Relaxed structures: Fm-3m LiF(100) on R-3m NaRhO2(10-14)

5 cells of LiF(100) on 2 of NaRhO2(10-14), with [031] along [20-2-1]; the film is strained by −0.8% and −1.2% in the plane and +0.9% along its normal. The learned potential PET-MAD placed the film on the substrate, for up to three pairs of terminations. DFT then relaxed up to 6 Å on each side of the interface, with the rest of the substrate held and the rest of the film rigid, and the same atoms of each slab alone.

The interface (45 F, 45 Li, 18 Na, 36 O and 18 Rh atoms), relaxed in r2SCAN+rVV10:
162
Lattice="0 6.1989 0 -6.2216 0 0 0 0 50.4" pbc="T T F"
O -4.672 1.681 7.145
O -1.561 1.681 7.145
Na -3.113 6.116 7.109
Na -0.003 6.116 7.109
Rh -3.118 2.977 7.273
Rh -0.007 2.977 7.273
O -4.673 4.363 7.362
O -1.562 4.363 7.362
O -3.113 3.203 9.26
O -0.002 3.203 9.26
Na -4.669 1.426 9.415
Na -1.558 1.426 9.415
Rh -4.669 4.56 9.419
Rh -1.559 4.56 9.419
O -3.114 5.905 9.543
O -0.003 5.905 9.543
O -4.667 4.761 11.495
O -1.556 4.761 11.495
Na -3.111 3.026 11.615
Na -0.001 3.026 11.615
Rh -3.112 6.125 11.605
Rh -0.001 6.125 11.605
O -4.666 1.29 11.731
O -1.555 1.29 11.731
O -3.111 0.134 13.655
O 0 0.134 13.655
Rh -4.666 1.493 13.79
Rh -1.555 1.493 13.79
Na -4.666 4.592 13.79
Na -1.555 4.592 13.79
O -3.111 2.852 13.926
O 0 2.852 13.926
O -4.666 1.695 15.85
O -1.555 1.695 15.85
Rh -3.111 3.054 15.986
Rh 0 3.054 15.986
Na -3.111 6.153 15.986
Na 0 6.153 15.986
O -4.666 4.413 16.122
O -1.555 4.413 16.122
O -3.111 3.256 18.046
O 0 3.256 18.046
Na -4.666 1.516 18.182
Na -1.555 1.516 18.182
Rh -4.666 4.615 18.182
Rh -1.555 4.615 18.182
O -3.111 5.974 18.317
O 0 5.974 18.317
O -4.665 4.813 20.241
O -1.553 4.812 20.244
Na -6.219 3.067 20.379
Na -3.109 3.069 20.378
Rh -6.22 6.173 20.373
Rh -3.108 6.173 20.372
O -4.665 1.329 20.493
O -1.554 1.331 20.5
O -6.217 0.183 22.428
O -3.102 0.187 22.424
Rh -4.658 1.524 22.576
Rh -1.546 1.524 22.58
Na -4.661 4.642 22.57
Na -1.55 4.639 22.584
O -6.214 2.86 22.783
O -3.115 2.892 22.764
O -4.644 1.665 24.606
O -1.523 1.66 24.622
Rh -3.062 2.998 24.765
Rh -6.186 3.081 24.769
O -4.638 4.349 24.837
Na -3.126 6.076 24.788
Na -0.016 6.14 24.801
O -1.548 4.364 24.873
Li -1.796 4.484 26.865
F -2.598 2.645 27.023
F -6.205 3.706 27.087
F -1.165 0.095 27.198
Li -0.597 1.884 27.219
Li -4.378 3.276 27.166
F -4.967 1.305 27.344
F -3.647 5.158 27.303
Li -3.122 0.79 27.39
Li -5.487 5.663 27.373
Li -1.217 0.072 29.239
F -0.634 1.966 29.235
F -4.338 3.219 29.244
Li -3.655 5.053 29.245
F -3.061 0.763 29.279
Li -4.968 1.361 29.261
Li -2.473 2.635 29.285
Li -6.22 3.798 29.277
F -1.819 4.431 29.28
F -5.574 5.65 29.272
F -1.213 0.103 31.273
Li -3.082 0.726 31.272
F -4.956 1.345 31.261
Li -0.605 1.954 31.276
F -2.467 2.588 31.282
Li -4.332 3.207 31.276
F -6.194 3.812 31.279
Li -1.835 4.446 31.284
F -3.701 5.066 31.27
Li -5.569 5.675 31.268
Li -1.217 0.101 33.281
F -3.084 0.721 33.281
Li -4.95 1.341 33.281
F -0.595 1.961 33.281
Li -2.462 2.581 33.281
F -4.328 3.201 33.281
Li -6.194 3.821 33.281
F -1.839 4.441 33.281
Li -3.706 5.06 33.281
F -5.572 5.68 33.281
F -1.217 0.101 35.281
Li -3.084 0.721 35.281
F -4.95 1.341 35.281
Li -0.595 1.961 35.281
F -2.462 2.581 35.281
Li -4.328 3.201 35.281
F -6.194 3.821 35.281
Li -1.839 4.441 35.281
F -3.706 5.06 35.281
Li -5.572 5.68 35.281
Li -1.217 0.101 37.282
F -3.084 0.721 37.282
Li -4.95 1.341 37.282
F -0.595 1.961 37.282
Li -2.462 2.581 37.282
F -4.328 3.201 37.282
Li -6.194 3.821 37.282
F -1.839 4.441 37.282
Li -3.706 5.06 37.282
F -5.572 5.68 37.282
F -1.217 0.101 39.283
Li -3.084 0.721 39.283
F -4.95 1.341 39.283
Li -0.595 1.961 39.283
F -2.462 2.581 39.283
Li -4.328 3.201 39.283
F -6.194 3.821 39.283
Li -1.839 4.441 39.283
F -3.706 5.06 39.283
Li -5.572 5.68 39.283
Li -1.214 0.101 41.296
F -3.082 0.721 41.286
Li -4.947 1.341 41.296
F -0.593 1.961 41.286
Li -2.458 2.581 41.296
F -4.326 3.201 41.286
Li -6.191 3.821 41.296
F -1.837 4.441 41.286
Li -3.702 5.061 41.296
F -5.57 5.68 41.286
Li -3.082 0.719 43.242
Li -0.593 1.958 43.242
Li -4.326 3.198 43.242
Li -1.837 4.438 43.242
Li -5.57 5.678 43.242
F -1.214 0.102 43.324
F -4.947 1.342 43.324
F -2.458 2.581 43.324
F -6.192 3.821 43.324
F -3.703 5.061 43.324

The strained slab of Fm-3m LiF(100) alone (45 F and 45 Li atoms), relaxed in r2SCAN+rVV10:
90
Lattice="0 6.1989 0 -6.2216 0 0 0 0 30.24" pbc="T T F"
F -1.21 0.087 7.091
F -4.943 1.327 7.091
F -2.455 2.566 7.091
F -6.188 3.806 7.091
F -3.699 5.046 7.091
Li -3.077 0.705 7.15
Li -0.588 1.945 7.15
Li -4.321 3.184 7.15
Li -1.833 4.424 7.15
Li -5.566 5.664 7.15
Li -1.212 0.086 9.105
F -3.077 0.707 9.118
Li -4.945 1.326 9.105
F -0.589 1.947 9.118
Li -2.456 2.566 9.105
F -4.322 3.186 9.118
Li -6.189 3.805 9.105
F -1.833 4.426 9.118
Li -3.7 5.045 9.105
F -5.566 5.666 9.118
F -1.212 0.087 11.116
Li -3.079 0.706 11.117
F -4.944 1.327 11.116
Li -0.59 1.946 11.117
F -2.456 2.567 11.116
Li -4.323 3.186 11.117
F -6.189 3.807 11.116
Li -1.835 4.426 11.117
F -3.7 5.046 11.116
Li -5.567 5.665 11.117
Li -1.212 0.088 13.121
F -3.079 0.708 13.121
Li -4.945 1.328 13.121
F -0.59 1.948 13.121
Li -2.457 2.568 13.121
F -4.323 3.187 13.121
Li -6.189 3.807 13.121
F -1.834 4.427 13.121
Li -3.701 5.047 13.121
F -5.567 5.667 13.121
F -1.212 0.088 15.121
Li -3.079 0.708 15.121
F -4.945 1.328 15.121
Li -0.59 1.948 15.121
F -2.457 2.568 15.121
Li -4.323 3.187 15.121
F -6.189 3.807 15.121
Li -1.834 4.427 15.121
F -3.701 5.047 15.121
Li -5.567 5.667 15.121
Li -1.212 0.088 17.122
F -3.079 0.708 17.122
Li -4.945 1.328 17.122
F -0.59 1.948 17.122
Li -2.457 2.568 17.122
F -4.323 3.187 17.122
Li -6.189 3.807 17.122
F -1.834 4.427 17.122
Li -3.701 5.047 17.122
F -5.567 5.667 17.122
F -1.212 0.088 19.123
Li -3.079 0.708 19.123
F -4.945 1.328 19.123
Li -0.59 1.948 19.123
F -2.457 2.568 19.123
Li -4.323 3.187 19.123
F -6.189 3.807 19.123
Li -1.834 4.427 19.123
F -3.701 5.047 19.123
Li -5.567 5.667 19.123
Li -1.209 0.088 21.136
F -3.077 0.708 21.126
Li -4.942 1.328 21.136
F -0.588 1.948 21.126
Li -2.453 2.568 21.136
F -4.321 3.187 21.126
Li -6.186 3.807 21.136
F -1.833 4.427 21.126
Li -3.697 5.047 21.136
F -5.566 5.667 21.126
Li -3.077 0.705 23.082
Li -0.588 1.945 23.082
Li -4.321 3.185 23.082
Li -1.832 4.425 23.082
Li -5.565 5.665 23.082
F -1.209 0.089 23.164
F -4.942 1.328 23.164
F -2.454 2.568 23.164
F -6.187 3.808 23.164
F -3.698 5.048 23.164
